Relaxed surfaces of CuP15 (P21)

Miller indices refer to the conventional cell with roughly a = 9.6 Å, b = 13.4 Å, c = 11.2 Å, beta = 90.3°. A slab's termination, or an adsorbate's site, needn't be the most stable one. Unless it was free, the lattice is the bulk crystal's, which may come from another functional.

A (001) slab (4 Cu and 60 P atoms), relaxed in r2SCAN:
64
Lattice="9.7 0 0 0 13.191 0 0 0 26.655" pbc="T T F"
P 9.042 11.713 7.029
P 5.82 11.717 7.404
P 2.674 11.786 7.361
P 9.073 9.444 7.527
P 2.67 9.574 7.835
P 5.823 9.507 7.917
P 0.873 12.491 8.403
P 7.567 12.507 8.438
P 4.253 12.562 8.7
P 0.909 9.242 9.078
P 7.606 9.248 9.152
P 4.213 9.357 9.419
Cu 0.669 1.273 9.497
P 0.578 11.162 10.153
P 7.937 11.185 10.222
P 2.65 1.998 10.295
P 4.304 11.265 10.436
P 6.327 2.02 10.593
P 8.641 2.033 10.717
P 2.571 3.871 11.388
Cu 2.348 11.658 11.57
P 5.942 3.949 11.664
P 8.977 3.987 11.718
P 2.555 0.697 12.024
P 5.985 0.652 12.34
P 8.966 0.682 12.47
P 4.171 3.614 12.892
P 2.323 8.079 12.863
P 1.03 3.679 12.975
P 8.707 8.081 13.203
P 7.436 3.737 13.266
P 5.544 7.992 13.304
P 4.197 1.396 13.351
P 2.305 10.332 13.389
P 1.034 1.485 13.452
P 8.711 10.275 13.68
P 7.418 1.484 13.792
P 5.57 10.21 13.763
P 0.776 7.277 14.185
P 3.756 7.247 14.315
P 7.186 7.293 14.631
P 0.765 10.582 14.937
P 3.799 10.545 14.991
Cu 7.394 5.062 15.085
P 7.17 10.467 15.267
P 1.1 8.629 15.938
P 3.414 8.616 16.062
P 5.437 4.67 16.219
P 1.804 4.589 16.433
P 7.091 8.594 16.36
P 9.163 4.567 16.502
P 5.528 2.761 17.236
Cu 9.072 7.869 17.158
P 2.135 2.653 17.503
P 8.832 2.646 17.577
P 5.488 5.966 17.955
P 2.174 5.912 18.217
P 8.868 5.895 18.252
P 3.918 2.911 18.738
P 7.071 2.978 18.82
P 0.669 2.848 19.128
P 3.921 5.121 19.251
P 7.067 5.19 19.294
P 0.699 5.118 19.626

A (010) slab (4 Cu and 60 P atoms), relaxed in r2SCAN with the first 20 atoms held:
64
Lattice="9.7 0 0 0.0411 11.6831 0 0 0 26.1038" pbc="T T F"
P 2.618 2.825 11.126
P 6.327 3.101 11.103
P 8.662 3.203 11.077
Cu 0.662 1.687 11.516
P 1.012 5.986 11.577
P 7.419 6.302 11.593
P 4.188 5.878 11.675
P 2.534 4.578 12.385
P 5.976 4.873 12.438
P 8.961 4.976 12.399
P 0.872 0.987 13.703
P 7.558 0.997 13.724
P 4.261 1.268 13.666
P 2.709 11.606 14.409
P 9.098 11.267 14.47
P 5.853 11.625 14.496
Cu 2.353 4.129 14.61
P 4.303 2.982 14.996
P 0.582 2.708 15.076
P 7.924 2.762 15.078
P 5.485 10.515 6.992
P 2.099 10.8 7.039
P 8.786 10.895 7.047
P 3.839 0.086 7.842
P 6.972 0.168 7.884
P 0.591 0.519 7.883
P 5.388 8.726 8.226
P 1.739 8.998 8.324
Cu 7.403 7.72 8.391
P 9.126 9.128 8.355
P 8.984 4.186 9.109
P 2.575 3.87 9.234
P 5.932 4.135 9.155
P 1.026 5.462 9.388
P 7.439 5.727 9.358
P 4.171 5.381 9.465
P 3.881 11.218 10.041
P 6.99 11.276 10.064
P 0.619 11.607 10.114
P 5.451 9.674 10.18
P 2.102 9.988 10.301
P 8.775 10.063 10.342
P 0.764 7.464 15.772
P 3.793 7.534 15.809
P 7.142 7.848 15.937
P 2.307 5.916 15.985
P 8.682 6.248 16.053
P 5.572 6.304 16.072
P 2.667 0.359 16.626
P 9.088 0.1 16.716
P 5.811 0.424 16.713
P 4.213 1.933 16.886
P 0.939 1.634 16.986
P 7.575 1.673 17.003
Cu 9.095 9.799 17.702
P 1.119 8.393 17.761
P 3.431 8.52 17.789
P 7.082 8.794 17.892
P 2.321 5.316 18.217
P 8.706 5.667 18.229
P 5.571 5.748 18.268
P 0.78 6.623 19.065
P 3.787 6.714 19.069
P 7.176 7.001 19.122

A (021) slab (8 Cu and 120 P atoms), relaxed in r2SCAN with the first 46 atoms held:
128
Lattice="9.7 0 0 0.0823 26.8325 0 0 0 25.5983" pbc="T T F"
P 1.079 11.598 10.943
P 5.569 26.506 10.885
P 3.414 11.674 11.015
P 2.201 26.678 11.111
P 8.848 26.722 11.119
P 0.78 9.405 11.222
P 7.123 11.903 11.171
P 3.766 9.475 11.307
P 7.031 1.175 11.432
P 7.207 9.758 11.405
P 3.889 1.075 11.475
P 0.612 1.357 11.647
P 0.623 18.022 11.587
P 7.965 18.068 11.615
P 9.129 14.933 11.737
P 4.344 18.3 11.652
P 2.71 15.211 11.782
P 5.852 15.226 11.89
Cu 2.394 19.489 11.88
Cu 9.079 12.702 12.07
P 0.975 16.143 12.721
P 2.576 5.25 12.813
P 7.623 16.173 12.755
P 4.255 16.455 12.785
P 5.939 5.52 12.878
P 8.975 5.59 12.865
Cu 7.388 9.055 13.564
Cu 0.662 2.225 13.729
P 1.028 6.556 13.733
P 4.171 6.454 13.758
P 7.435 6.82 13.836
P 2.618 3.407 13.949
P 2.347 20.41 13.935
P 6.327 3.659 14.064
P 8.662 3.76 14.092
P 5.48 12.011 14.148
P 8.755 20.635 14.107
P 5.612 20.667 14.207
P 2.183 12.218 14.332
P 8.869 12.237 14.318
P 5.438 9.864 14.464
P 0.807 21.877 14.485
P 1.817 10.016 14.643
P 3.843 21.901 14.552
P 9.159 10.063 14.668
P 7.206 22.097 14.75
P 2.624 21.922 7.015
P 5.978 22.192 7.07
P 9.033 22.248 7.053
P 1.074 23.213 7.937
P 4.221 23.117 7.967
P 7.49 23.457 8.039
P 2.313 10.226 8.131
P 2.708 20.066 8.127
P 6.366 20.315 8.228
Cu 0.727 19.028 8.338
P 8.689 20.431 8.272
Cu 7.478 25.647 8.272
P 5.466 1.867 8.409
P 8.718 10.457 8.355
P 5.56 10.501 8.465
P 2.127 2.091 8.596
P 8.816 2.183 8.594
P 0.786 11.677 8.736
P 5.459 26.551 8.709
P 3.779 11.714 8.811
P 9.146 0.013 8.933
P 1.854 26.728 8.887
P 7.17 11.916 9.009
P 9.083 15.586 9.524
P 2.718 15.906 9.639
P 0.917 17.156 9.561
P 7.599 17.197 9.57
P 5.856 15.899 9.725
P 4.3 17.455 9.657
P 3.889 2.589 9.776
P 7.034 2.661 9.759
P 2.322 8.666 9.854
P 0.642 2.94 9.973
P 8.731 8.932 10.011
P 2.602 20.944 10.11
P 4.25 22.438 10.129
P 1.073 22.568 10.09
P 5.549 8.984 10.151
P 6.024 21.17 10.277
P 9.019 21.297 10.308
P 7.465 22.835 10.262
P 0.876 0.58 15.342
P 9.137 25.818 15.315
P 7.559 0.583 15.404
P 2.767 26.161 15.431
P 4.285 0.859 15.512
P 3.926 12.75 15.52
P 7.074 12.813 15.452
P 5.902 26.109 15.53
P 2.372 18.79 15.578
P 0.685 13.066 15.684
P 8.754 19.087 15.747
P 2.534 4.347 15.892
P 4.198 5.809 15.926
P 0.999 5.95 15.897
P 5.617 19.136 15.857
P 5.974 4.549 16.095
P 8.96 4.655 16.116
P 7.419 6.206 16.063
P 5.532 9.857 16.627
P 1.165 21.692 16.676
P 3.476 21.8 16.765
P 2.135 10.04 16.855
P 8.832 10.096 16.869
P 0.824 19.512 16.946
P 7.134 21.999 16.927
P 3.828 19.602 17.015
P 3.921 11.245 17.218
P 7.077 11.354 17.18
P 7.236 19.845 17.178
Cu 2.362 2.654 17.334
Cu 9.145 22.921 17.33
P 0.556 1.346 17.418
P 0.661 11.558 17.447
P 7.916 1.4 17.473
P 9.169 25.114 17.51
P 2.742 25.375 17.548
P 4.336 1.621 17.551
P 5.896 25.375 17.677
P 1.02 26.294 18.515
P 7.655 26.308 18.564
P 4.286 26.563 18.603
